Relaxed structures: Ag(001) on NbN(001) (rock salt structure)

The metal film is strained to fit the substrate, and the learned potential PET-MAD placed it. DFT then relaxed the substrate's upper half and the film's two nearest planes, with the rest of the film rigid.

The substrate's slab alone (32 N and 32 Nb atoms), relaxed in r2SCAN+rVV10:
64
Lattice="6.2269 6.2269 0 -6.2269 6.2269 0 0 0 26.6497" pbc="T T F"
N 1.54 1.564 5.5
N -1.573 4.677 5.5
N 1.54 4.677 5.5
N 4.653 4.677 5.5
N -1.573 7.791 5.5
N 1.54 7.791 5.5
N 4.653 7.791 5.5
N 1.54 10.904 5.5
Nb -0.018 3.12 5.794
Nb 3.095 3.12 5.794
Nb -3.132 6.233 5.794
Nb -0.018 6.233 5.794
Nb 3.095 6.233 5.794
Nb 6.209 6.233 5.794
Nb -0.018 9.346 5.794
Nb 3.095 9.346 5.794
N 0 0 7.847
Nb -1.557 1.557 7.847
Nb 1.557 1.557 7.847
N -3.113 3.114 7.847
N 0 3.114 7.847
N 3.114 3.114 7.847
Nb -4.67 4.67 7.847
Nb -1.557 4.67 7.847
Nb 1.557 4.67 7.847
Nb 4.67 4.67 7.847
N -3.113 6.227 7.847
N 0 6.227 7.847
N 3.113 6.227 7.847
Nb -1.557 7.784 7.847
Nb 1.557 7.784 7.847
N 0 9.34 7.847
N 1.393 1.547 10.038
N -1.404 1.563 10.039
N -4.515 4.683 10.044
N -1.72 4.66 10.039
N 1.708 4.677 10.039
N 4.503 4.666 10.045
N -1.404 7.795 10.047
N 1.393 7.777 10.047
Nb 0.002 3.267 10.136
Nb -3.111 6.385 10.144
Nb 3.116 6.384 10.14
Nb -0.016 12.292 10.115
Nb -0.014 6.071 10.165
Nb -3.132 9.188 10.153
Nb 3.105 9.185 10.152
Nb 0.001 9.502 10.17
Nb -1.529 4.687 12.111
Nb 1.526 4.677 12.111
Nb -4.597 7.821 12.114
Nb -1.575 7.8 12.117
Nb 1.571 7.802 12.115
Nb 4.595 7.822 12.114
Nb -1.518 10.834 12.119
Nb 1.521 10.837 12.116
N -0.004 0.013 12.316
N -0.003 3.097 12.404
N -3.126 6.218 12.399
N 0 6.24 12.431
N 3.123 6.218 12.389
N -3.12 3.142 12.45
N 3.118 3.141 12.453
N 0 9.304 12.479

The substrate's slab alone (32 N and 32 Nb atoms), relaxed in r2SCAN+rVV10:
64
Lattice="6.2269 6.2269 0 -6.2269 6.2269 0 0 0 26.6497" pbc="T T F"
N 1.54 1.564 5.5
N -1.573 4.677 5.5
N 1.54 4.677 5.5
N 4.653 4.677 5.5
N -1.573 7.791 5.5
N 1.54 7.791 5.5
N 4.653 7.791 5.5
N 1.54 10.904 5.5
Nb -0.018 3.12 5.794
Nb 3.095 3.12 5.794
Nb -3.132 6.233 5.794
Nb -0.018 6.233 5.794
Nb 3.095 6.233 5.794
Nb 6.209 6.233 5.794
Nb -0.018 9.346 5.794
Nb 3.095 9.346 5.794
N 0 0 7.847
Nb -1.557 1.557 7.847
Nb 1.557 1.557 7.847
N -3.113 3.114 7.847
N 0 3.114 7.847
N 3.114 3.114 7.847
Nb -4.67 4.67 7.847
Nb -1.557 4.67 7.847
Nb 1.557 4.67 7.847
Nb 4.67 4.67 7.847
N -3.113 6.227 7.847
N 0 6.227 7.847
N 3.113 6.227 7.847
Nb -1.557 7.784 7.847
Nb 1.557 7.784 7.847
N 0 9.34 7.847
N 1.548 1.554 10.06
N -1.566 4.668 10.06
N 1.548 4.668 10.06
N 4.661 4.668 10.06
N -1.565 7.781 10.06
N 1.548 7.781 10.06
N 4.661 7.781 10.06
N 1.548 10.895 10.06
Nb -0.01 3.108 10.234
Nb 3.103 3.108 10.234
Nb -3.124 6.221 10.234
Nb -0.01 6.221 10.233
Nb 3.103 6.221 10.234
Nb 6.217 6.221 10.233
Nb -0.01 9.335 10.234
Nb 3.103 9.335 10.234
Nb -1.567 4.654 12.179
Nb 1.547 4.654 12.179
Nb -4.68 7.768 12.179
Nb -1.567 7.768 12.179
Nb 1.547 7.768 12.179
Nb 4.66 7.768 12.179
Nb -1.567 10.881 12.179
Nb 1.547 10.881 12.179
N -0.009 3.1 12.508
N -3.122 6.214 12.508
N -0.009 6.214 12.507
N 3.104 6.214 12.508
N -3.122 9.327 12.509
N -0.009 9.327 12.508
N 3.105 9.327 12.509
N -0.009 12.441 12.507

The strained film alone (36 Ag atoms), relaxed in r2SCAN+rVV10:
36
Lattice="6.2269 6.2269 0 -6.2269 6.2269 0 0 0 26.6497" pbc="T T F"
Ag 0.208 1.493 14.771
Ag -1.868 3.568 14.771
Ag 2.284 3.568 14.771
Ag -3.943 5.644 14.771
Ag 0.208 5.644 14.771
Ag 4.359 5.644 14.771
Ag -1.868 7.719 14.771
Ag 2.284 7.719 14.771
Ag 0.208 9.795 14.771
Ag 0.209 3.569 16.728
Ag -1.867 5.644 16.728
Ag 2.284 5.644 16.728
Ag -3.943 7.72 16.728
Ag 0.209 7.72 16.728
Ag 4.36 7.72 16.728
Ag -1.867 9.796 16.728
Ag 2.284 9.796 16.728
Ag 0.209 11.871 16.728
Ag 0.211 1.495 18.727
Ag -1.865 3.571 18.727
Ag 2.286 3.571 18.727
Ag -3.94 5.646 18.727
Ag 0.211 5.646 18.727
Ag 4.362 5.646 18.727
Ag -1.865 7.722 18.727
Ag 2.286 7.722 18.727
Ag 0.211 9.797 18.727
Ag 0.211 3.571 20.765
Ag -1.865 5.646 20.765
Ag 2.286 5.646 20.765
Ag -3.94 7.722 20.765
Ag 0.211 7.722 20.765
Ag 4.362 7.722 20.765
Ag -1.865 9.797 20.765
Ag 2.286 9.797 20.765
Ag 0.211 11.873 20.765
